Relaxed structures from a DFT study of the asymmetric 40° grain boundary (8 -5 2)/(1 -3 1) in L10 TiAl

They can include metastable forms and reference structures, such as a clean host or a free molecule. Learned potentials proposed many of the starting structures, and made any amorphous part.

A form of the boundary (104 Al and 104 Ti atoms), relaxed in r2SCAN:
208
Lattice="7.4861 0 0.0001 0.2787 14.6863 0.0025 -0.4553 2.1223 30.8442" pbc="T T T"
Ti 0 0 0
Al 7.05 2.865 0.138
Ti 6.576 5.69 0.284
Al 6.009 8.45 0.463
Ti 5.508 11.251 0.593
Al 5.055 14.099 0.728
Ti 4.357 2.286 0.863
Al 3.893 5.123 1.011
Ti 3.337 7.897 1.187
Al 2.819 10.684 1.352
Ti 2.352 13.512 1.439
Al 1.643 1.706 1.572
Ti 1.208 4.557 1.746
Al 0.671 7.343 1.945
Ti 7.608 10.114 2.077
Al 7.136 12.932 2.192
Ti 6.416 1.104 2.309
Al 6.009 4.004 2.474
Ti 5.473 6.798 2.7
Al 4.95 9.538 2.864
Ti 4.459 12.38 2.923
Al 3.695 0.518 3.019
Ti 3.315 3.42 3.157
Al 2.842 6.252 3.422
Ti 2.267 8.996 3.58
Al 1.745 11.792 3.689
Ti 1.28 14.638 3.713
Al 0.606 2.831 3.874
Ti 0.158 5.681 4.103
Al 7.089 8.439 4.414
Ti 6.6 11.213 4.432
Al 6.018 14.07 4.538
Ti 5.335 2.194 4.557
Al 5.002 5.159 4.925
Al 3.874 10.719 5.017
Ti 3.301 13.522 5.257
Al 2.653 1.677 5.373
Ti 2.378 4.422 5.433
Ti 4.363 7.923 5.458
Al 1.744 7.287 5.758
Ti 7.358 1.098 5.887
Ti 1.351 10.148 6.131
Al 0.624 13.013 6.077
Al 7.168 3.895 6.307
Ti 5.361 12.4 6.634
Ti 4.553 3.166 6.726
Ti 6.684 6.763 6.81
Al 6.238 9.585 6.774
Ti 4.902 15.134 7.083
Al 2.14 14.832 7.298
Al 3.743 10.082 7.505
Al 1.36 5.409 7.592
Ti 4.041 5.732 7.573
Al 7.381 11.557 8.11
Al 6.676 2.005 8.183
Ti 2.02 2.784 8.196
Ti 2.499 12.382 8.273
Ti 2.28 7.752 8.39
Al 5.002 8.124 8.636
Ti 7.576 14.149 9.026
Al 4.91 13.355 9.064
Al 4.509 3.577 9.241
Ti 0.06 9.149 9.238
Ti 7.125 4.386 9.282
Al 2.787 14.978 9.774
Al 2.485 5.173 9.888
Al 2.603 10.102 9.855
Ti 5.316 10.806 9.881
Ti 5.148 1.123 10.21
Ti 5.205 6.02 10.271
Al 0.329 1.924 10.578
Al 0.447 6.788 10.577
Al 0.573 11.715 10.598
Ti 3.144 7.654 11.05
Ti 3.277 12.509 11.083
Ti 2.931 2.7 11.198
Al 5.839 8.452 11.438
Al 5.955 13.314 11.46
Al 5.672 3.537 11.582
Ti 1.019 9.227 11.948
Ti 1.102 14.178 11.898
Ti 0.837 4.366 11.976
Al 3.737 10.069 12.342
Al 3.573 5.16 12.413
Al 3.809 14.941 12.37
Ti 6.194 1.088 12.831
Ti 6.294 6.009 12.835
Ti 6.383 10.869 12.754
Al 1.49 6.794 13.25
Al 1.604 11.69 13.215
Al 1.366 1.896 13.274
Ti 4.059 2.685 13.737
Ti 4.185 7.614 13.656
Ti 4.299 12.498 13.689
Al 6.872 8.428 14.109
Al 6.984 13.303 14.085
Al 6.748 3.527 14.156
Ti 2.174 14.133 14.526
Ti 1.951 4.335 14.559
Ti 2.081 9.225 14.553
Al 4.648 5.149 15.005
Al 4.771 10.042 14.976
Al 4.867 14.933 14.982
Ti -0.227 1.064 15.422
Ti 7.344 5.967 15.446
Ti -0.034 10.847 15.398
Al 2.662 11.665 15.839
Al 2.443 1.881 15.861
Al 2.539 6.772 15.868
Ti 5.136 2.681 16.318
Ti 5.228 7.589 16.291
Ti 5.359 12.479 16.285
Al 0.438 8.386 16.735
Al 0.562 13.287 16.688
Al 0.326 3.511 16.759
Ti 3.251 14.129 17.107
Ti 3.011 4.315 17.155
Ti 3.125 9.199 17.188
Al 5.706 5.124 17.629
Al 5.82 10.02 17.594
Al 5.944 14.918 17.57
Ti 1.016 10.805 18.009
Ti 1.116 15.726 18.013
Ti 0.927 5.944 18.09
Al 3.737 11.654 18.43
Al 3.501 1.872 18.474
Al 3.573 6.745 18.502
Ti 6.208 2.635 18.946
Ti 6.291 7.586 18.896
Ti 6.473 12.447 18.868
Al 1.638 13.277 19.261
Al 1.355 3.5 19.384
Al 1.471 8.361 19.406
Ti 4.379 14.114 19.646
Ti 4.033 4.305 19.76
Ti 4.166 9.16 19.794
Al 6.737 5.099 20.246
Al 6.863 10.026 20.267
Al 6.981 14.889 20.266
Ti 2.105 10.794 20.573
Ti 2.162 15.691 20.634
Ti 1.993 6.007 20.963
Al 4.707 6.712 20.988
Al 4.825 11.641 20.956
Al 4.523 1.835 21.07
Ti 7.25 7.665 21.606
Ti 0.185 12.428 21.562
Al 2.801 13.237 21.603
Ti -0.266 2.664 21.818
Al 2.4 3.459 21.78
Al 2.308 8.69 22.208
Ti 5.03 9.061 22.454
Ti 4.811 4.432 22.571
Ti 5.29 14.029 22.648
Al -0.071 5.257 22.734
Al 0.634 14.809 22.661
Al 3.567 6.732 23.339
Ti 3.269 11.082 23.271
Al 5.95 11.405 23.252
Al 5.17 1.982 23.546
Ti 2.408 1.68 23.761
Ti 0.626 10.051 24.033
Al 1.071 7.228 24.07
Ti 2.757 13.648 24.118
Ti 1.949 4.413 24.21
Al 0.142 12.919 24.537
Ti 5.959 6.666 24.713
Al 6.686 3.801 24.766
Ti -0.048 15.716 24.956
Al 5.566 9.527 25.085
Ti 2.947 8.891 25.386
Ti 4.932 12.392 25.411
Al 4.657 15.136 25.471
Ti 4.009 3.292 25.587
Al 3.436 6.095 25.826
Al 2.308 11.655 25.919
Al 1.292 2.744 26.306
Ti 1.975 14.62 26.287
Ti 0.71 5.601 26.412
Al 0.221 8.375 26.43
Ti 7.152 11.133 26.74
Al 6.704 13.983 26.97
Ti 6.03 2.175 27.131
Al 5.565 5.022 27.155
Ti 5.043 7.818 27.264
Al 4.468 10.562 27.422
Ti 3.995 13.394 27.687
Al 3.615 16.295 27.825
Ti 2.851 4.434 27.921
Al 2.36 7.275 27.98
Ti 1.837 10.016 28.144
Al 1.301 12.81 28.37
Ti 0.894 15.709 28.535
Al 0.174 3.881 28.651
Ti -0.298 6.699 28.767
Al 6.639 9.471 28.899
Ti 6.102 12.257 29.098
Al 5.667 15.108 29.272
Ti 4.958 3.302 29.405
Al 4.491 6.13 29.492
Ti 3.973 8.916 29.657
Al 3.417 11.691 29.832
Ti 2.953 14.528 29.981
Al 2.255 2.714 30.116
Ti 1.802 5.563 30.251
Al 1.301 8.363 30.381
Ti 0.734 11.123 30.56
Al 0.26 13.948 30.706

A form of the boundary (103 Al and 103 Ti atoms), relaxed in r2SCAN:
206
Lattice="7.4861 0 -0.0003 0.2787 14.6863 0.0028 -1.8844 -6.8787 30.8293" pbc="T T T"
Al 3.743 0 0
Ti 3.282 2.825 0.154
Al 2.792 5.649 0.292
Ti 2.291 8.469 0.44
Al 1.796 11.283 0.582
Ti 1.323 14.105 0.727
Al 0.589 2.253 0.883
Ti 0.107 5.087 1.033
Al 7.098 7.914 1.162
Ti 6.599 10.723 1.319
Al 6.109 13.532 1.469
Ti 5.382 1.687 1.614
Al 4.909 4.521 1.758
Ti 4.416 7.333 1.905
Al 3.917 10.153 2.054
Ti 3.413 12.951 2.216
Al 2.673 1.094 2.335
Ti 2.225 3.958 2.483
Al 1.742 6.782 2.637
Ti 1.229 9.577 2.787
Al 0.724 12.385 2.945
Ti -0.033 0.505 3.079
Al 7.019 3.375 3.211
Ti 6.554 6.256 3.34
Al 6.042 9.04 3.531
Ti 5.522 11.828 3.689
Al 4.762 -0.053 3.839
Ti 4.291 2.786 3.911
Al 3.87 5.643 4.137
Ti 3.369 8.444 4.238
Al 2.846 11.252 4.414
Ti 2.056 -0.631 4.546
Al 1.621 2.208 4.648
Ti 1.161 5.129 4.803
Al 0.707 7.907 5.115
Ti 0.136 10.67 5.186
Al 6.868 -1.185 5.311
Ti 6.37 1.686 5.375
Al 5.988 4.467 5.494
Ti 5.591 7.378 5.714
Al 5.023 10.09 6.026
Ti 4.338 12.868 6.128
Al 3.717 1.07 6.162
Ti 3.244 3.896 6.24
Al 2.8 6.764 6.577
Ti 2.374 9.593 6.582
Al 0.557 3.331 6.806
Ti 1.007 0.537 6.871
Al 1.75 12.325 6.949
Al 5.765 -0.021 7.496
Al 4.917 5.55 7.524
Ti 0.14 6.156 7.453
Ti 7.223 9.128 7.642
Ti 6.509 11.894 7.581
Ti 5.509 2.858 8.036
Al 2.64 2.219 8.27
Ti 4.806 8.181 8.34
Ti 3.835 11.055 8.358
Ti 3.202 -0.619 8.7
Al 2.134 8.423 8.915
Al 0.345 -1.005 8.992
Al 0.311 4.004 9.195
Ti 3.026 4.774 9.259
Al 5.98 10.379 9.771
Al 5.525 0.737 9.917
Al 5.728 5.584 9.876
Ti 1.16 11.106 9.871
Ti 0.82 1.434 10.16
Ti 0.916 6.361 10.322
Al 3.468 2.312 10.709
Al 3.63 7.134 10.684
Al 3.616 12.169 10.715
Ti 6.021 -1.823 10.904
Ti 6.335 8.042 10.996
Ti 6.131 3.109 11.134
Al 1.24 -0.991 11.479
Al 1.477 8.838 11.537
Al 1.389 3.9 11.567
Ti 4.15 9.676 11.719
Ti 3.888 -0.146 11.945
Ti 4.026 4.75 11.993
Al 6.849 10.481 12.293
Al 6.612 0.62 12.367
Al 6.748 5.566 12.401
Ti 1.77 1.458 12.846
Ti 2.014 11.274 12.769
Ti 1.959 6.39 12.854
Al 4.427 -2.614 13.188
Al 4.653 7.229 13.204
Al 4.499 2.272 13.27
Ti -0.416 -1.797 13.675
Ti -0.304 3.089 13.731
Ti -0.153 8.026 13.659
Al 2.276 -1.007 14.115
Al 2.41 3.907 14.139
Al 2.549 8.847 14.068
Ti 5.114 4.754 14.55
Ti 5.209 9.648 14.491
Ti 4.953 -0.185 14.575
Al 0.165 0.609 15.003
Al 0.325 5.553 14.981
Al 0.405 10.452 14.964
Ti 2.8 -3.436 15.415
Ti 2.85 1.416 15.448
Ti 3.03 6.392 15.384
Al 5.715 7.198 15.828
Al 5.475 -2.645 15.868
Al 5.555 2.254 15.851
Ti 0.672 -1.84 16.341
Ti 0.766 3.054 16.282
Ti 0.927 7.993 16.257
Al 3.471 3.901 16.693
Al 3.604 8.815 16.717
Al 3.331 -1.039 16.763
Ti 6.184 4.718 17.101
Ti 6.034 -0.218 17.173
Ti 6.297 9.604 17.156
Al 1.228 0.579 17.628
Al 1.382 5.536 17.562
Al 1.453 10.422 17.644
Ti 3.922 1.418 17.978
Ti 4.111 6.35 17.986
Ti 3.867 -3.466 18.063
Al -0.867 2.242 18.431
Al -0.968 -2.674 18.539
Al -0.732 7.187 18.464
Ti 1.854 3.058 18.838
Ti 1.992 7.954 18.886
Ti 1.73 -1.868 19.113
Al 4.403 -1.03 19.295
Al 4.491 3.907 19.264
Al 4.64 8.799 19.353
Ti -0.251 4.699 19.697
Ti -0.455 -0.234 19.836
Ti -0.14 9.631 19.928
Al 2.265 -4.361 20.117
Al 2.25 0.673 20.148
Al 2.412 5.496 20.122
Ti 4.965 1.447 20.51
Ti 5.06 6.374 20.672
Al 0.356 7.07 20.915
Ti 4.72 -3.298 20.961
Al 0.152 2.224 20.956
Al -0.099 -2.572 21.061
Ti 2.854 3.034 21.572
Al 5.569 3.804 21.637
Al 5.536 8.812 21.84
Al 3.746 -0.615 21.917
Ti 2.679 8.426 22.132
Ti 2.046 -3.247 22.474
Ti 1.074 -0.373 22.492
Al 3.24 5.589 22.562
Ti 0.371 4.949 22.796
Ti -1.342 -1.32 23.19
Ti -0.629 -4.086 23.251
Al 0.964 2.258 23.308
Al 0.115 7.828 23.336
Ti 5.74 1.652 23.379
Al 4.131 -4.517 23.883
Al 5.323 4.477 24.026
Ti 4.874 7.271 23.961
Ti 3.506 -1.785 24.249
Al 3.081 1.043 24.255
Ti 2.637 3.912 24.592
Ti 1.542 -5.06 24.704
Al 2.164 6.738 24.669
Al 0.857 -2.282 24.805
Ti 0.29 0.43 25.118
Al -0.107 3.34 25.337
Al -1.267 -5.694 25.518
Ti -0.489 6.122 25.457
Ti 5.745 -2.862 25.646
Al 5.173 -0.1 25.717
Ti 4.719 2.679 26.029
Al 4.259 5.599 26.184
Ti 3.825 8.439 26.286
Al 3.034 -3.444 26.418
Ti 2.511 -0.636 26.594
Al 2.01 2.165 26.695
Ti 1.589 5.022 26.921
Al 1.118 7.861 26.993
Ti 0.359 -4.021 27.143
Al -0.161 -1.232 27.301
Ti -0.674 1.552 27.492
Al -1.139 4.433 27.621
Ti 5.914 7.303 27.753
Al 5.156 -4.577 27.886
Ti 4.651 -1.77 28.044
Al 4.138 1.026 28.195
Ti 3.655 3.849 28.349
Al 3.208 6.713 28.497
Ti 2.467 -5.143 28.616
Al 1.963 -2.345 28.778
Ti 1.464 0.475 28.927
Al 0.972 3.287 29.074
Ti 0.498 6.12 29.217
Al -0.229 -5.725 29.363
Ti -0.718 -2.916 29.512
Al -1.218 -0.106 29.67
Ti 5.773 2.721 29.799
Al 5.291 5.554 29.948
Ti 4.557 -6.297 30.104
Al 4.085 -3.476 30.25
Ti 3.589 -0.661 30.391
Al 3.088 2.159 30.539
Ti 2.598 4.983 30.677

A form of the boundary (103 Al and 103 Ti atoms), relaxed in r2SCAN:
206
Lattice="7.4861 0 0.0031 0.2787 14.6863 -0.0077 -1.8953 -6.857 30.834" pbc="T T T"
Al 3.743 0 0.003
Ti 3.282 2.825 0.15
Al 2.792 5.649 0.288
Ti 2.291 8.469 0.436
Al 1.796 11.283 0.578
Ti 1.323 14.105 0.723
Al 0.589 2.253 0.879
Ti 0.108 5.087 1.029
Al 7.098 7.914 1.158
Ti 6.599 10.723 1.315
Al 6.109 13.532 1.464
Ti 5.382 1.687 1.61
Al 4.909 4.521 1.753
Ti 4.416 7.333 1.9
Al 3.917 10.153 2.049
Ti 3.413 12.95 2.211
Al 2.673 1.094 2.33
Ti 2.226 3.958 2.478
Al 1.742 6.782 2.632
Ti 1.229 9.577 2.783
Al 0.724 12.385 2.941
Ti -0.034 0.505 3.074
Al 7.02 3.375 3.206
Ti 6.554 6.256 3.336
Al 6.042 9.039 3.527
Ti 5.522 11.828 3.685
Al 4.762 -0.053 3.834
Ti 4.292 2.786 3.906
Al 3.871 5.643 4.133
Ti 3.37 8.444 4.233
Al 2.846 11.252 4.409
Ti 2.055 -0.632 4.542
Al 1.622 2.208 4.643
Ti 1.162 5.128 4.798
Al 0.707 7.907 5.111
Ti 0.136 10.67 5.181
Al 7.147 13.501 5.299
Ti 6.37 1.686 5.37
Al 5.988 4.467 5.49
Ti 5.591 7.377 5.71
Al 5.024 10.09 6.022
Ti 4.338 12.867 6.124
Al 3.717 1.069 6.157
Ti 3.244 3.896 6.236
Al 2.799 6.765 6.573
Ti 2.374 9.594 6.577
Al 0.558 3.33 6.8
Ti 1.007 0.536 6.866
Al 1.75 12.325 6.944
Ti 0.139 6.153 7.447
Al 5.765 -0.021 7.49
Al 4.917 5.55 7.52
Ti -0.261 9.129 7.64
Ti 6.509 11.894 7.578
Ti 5.511 2.859 8.031
Al 2.642 2.217 8.266
Ti 4.807 8.181 8.336
Ti 3.833 11.053 8.354
Ti 3.203 -0.621 8.696
Al 2.138 8.431 8.913
Al 0.346 -1.004 8.988
Al 0.315 4.003 9.19
Ti 3.031 4.769 9.257
Al 5.98 10.379 9.766
Al 5.527 0.736 9.912
Al 5.731 5.583 9.87
Ti 1.161 11.105 9.865
Ti 0.822 1.433 10.157
Ti 0.92 6.361 10.315
Al 3.47 2.31 10.706
Al 3.631 7.133 10.68
Al 3.617 12.168 10.711
Ti 6.022 -1.824 10.899
Ti 6.338 8.042 10.991
Ti 6.133 3.108 11.13
Al 1.242 -0.992 11.475
Al 1.479 8.837 11.534
Al 1.392 3.9 11.563
Ti 4.152 9.675 11.714
Ti 3.89 -0.147 11.941
Ti 4.029 4.749 11.989
Al 6.85 10.481 12.288
Al 6.614 0.62 12.363
Al 6.751 5.566 12.396
Ti 1.771 1.457 12.842
Ti 1.961 6.389 12.849
Ti 2.015 11.273 12.765
Al 4.429 -2.615 13.184
Al 4.655 7.228 13.199
Al 4.5 2.271 13.266
Ti -0.415 -1.797 13.671
Ti -0.302 3.089 13.726
Ti -0.151 8.026 13.654
Al 2.278 -1.008 14.111
Al 2.412 3.907 14.135
Al 2.551 8.846 14.064
Ti 5.117 4.754 14.545
Ti 5.21 9.647 14.487
Ti 4.955 -0.186 14.571
Al 0.167 0.609 14.999
Al 0.327 5.553 14.976
Al 0.407 10.452 14.96
Ti 3.032 6.392 15.379
Ti 3.08 11.25 15.411
Ti 2.837 1.438 15.45
Al 5.703 7.221 15.83
Al 5.463 -2.623 15.87
Al 5.543 2.276 15.853
Ti 0.659 -1.818 16.343
Ti 0.753 3.076 16.284
Ti 0.915 8.015 16.259
Al 3.458 3.923 16.694
Al 3.592 8.837 16.719
Al 3.319 -1.017 16.765
Ti 6.171 4.741 17.103
Ti 6.021 -0.197 17.175
Ti 6.284 9.626 17.158
Al 1.215 0.601 17.63
Al 1.369 5.558 17.563
Al 1.441 10.444 17.646
Ti 3.909 1.44 17.981
Ti 4.098 6.372 17.987
Ti 3.854 -3.444 18.065
Al -0.881 2.263 18.434
Al -0.98 -2.652 18.541
Al -0.744 7.21 18.466
Ti 1.84 3.08 18.84
Ti 1.979 7.976 18.888
Ti 1.717 -1.846 19.116
Al 4.391 -1.008 19.296
Al 4.478 3.929 19.266
Al 4.627 8.821 19.354
Ti -0.263 4.721 19.7
Ti -0.468 -0.212 19.839
Ti -0.153 9.653 19.93
Al 2.253 -4.339 20.118
Al 2.238 0.697 20.15
Al 2.399 5.519 20.124
Ti 4.949 1.468 20.514
Ti 5.047 6.396 20.672
Al 0.343 7.093 20.918
Ti 4.709 -3.276 20.964
Al 0.138 2.246 20.959
Al -0.111 -2.549 21.063
Ti 2.839 3.06 21.572
Al 5.554 3.827 21.639
Al 5.524 8.834 21.842
Al 3.731 -0.601 21.916
Ti 2.666 8.451 22.133
Ti 2.037 -3.224 22.476
Ti 1.063 -0.352 22.493
Al 3.228 5.612 22.564
Ti 0.358 4.97 22.798
Ti 6.13 -1.299 23.19
Ti -0.64 -4.065 23.252
Al 0.953 2.279 23.31
Al 0.105 7.85 23.339
Ti 5.73 1.676 23.383
Al 4.12 -4.496 23.885
Al 5.312 4.499 24.029
Ti 4.863 7.293 23.964
Ti 3.496 -1.765 24.252
Al 3.07 1.065 24.257
Ti 2.625 3.934 24.594
Ti 1.532 -5.038 24.706
Al 2.153 6.76 24.672
Al 0.846 -2.26 24.807
Ti 0.279 0.452 25.119
Al -0.118 3.363 25.34
Al -1.277 -5.672 25.531
Ti -0.501 6.143 25.459
Ti 5.733 -2.841 25.648
Al 5.162 -0.078 25.718
Ti 4.708 2.701 26.031
Al 4.248 5.621 26.187
Ti 3.814 8.461 26.288
Al 3.024 -3.423 26.42
Ti 2.5 -0.615 26.596
Al 1.999 2.187 26.696
Ti 1.578 5.043 26.923
Al 1.107 7.883 26.995
Ti 0.348 -3.999 27.145
Al -0.172 -1.21 27.302
Ti -0.685 1.573 27.493
Al -1.15 4.455 27.623
Ti 5.903 7.325 27.755
Al 5.146 -4.555 27.889
Ti 4.64 -1.748 28.046
Al 4.127 1.047 28.197
Ti 3.644 3.871 28.351
Al 3.197 6.735 28.499
Ti 2.456 -5.121 28.618
Al 1.953 -2.324 28.78
Ti 1.453 0.497 28.929
Al 0.961 3.308 29.076
Ti 0.487 6.142 29.22
Al -0.239 -5.703 29.365
Ti -0.729 -2.894 29.515
Al -1.229 -0.085 29.672
Ti 5.762 2.742 29.801
Al 5.28 5.576 29.951
Ti 4.547 -6.275 30.107
Al 4.074 -3.454 30.252
Ti 3.578 -0.639 30.393
Al 3.077 2.18 30.542
Ti 2.587 5.004 30.68
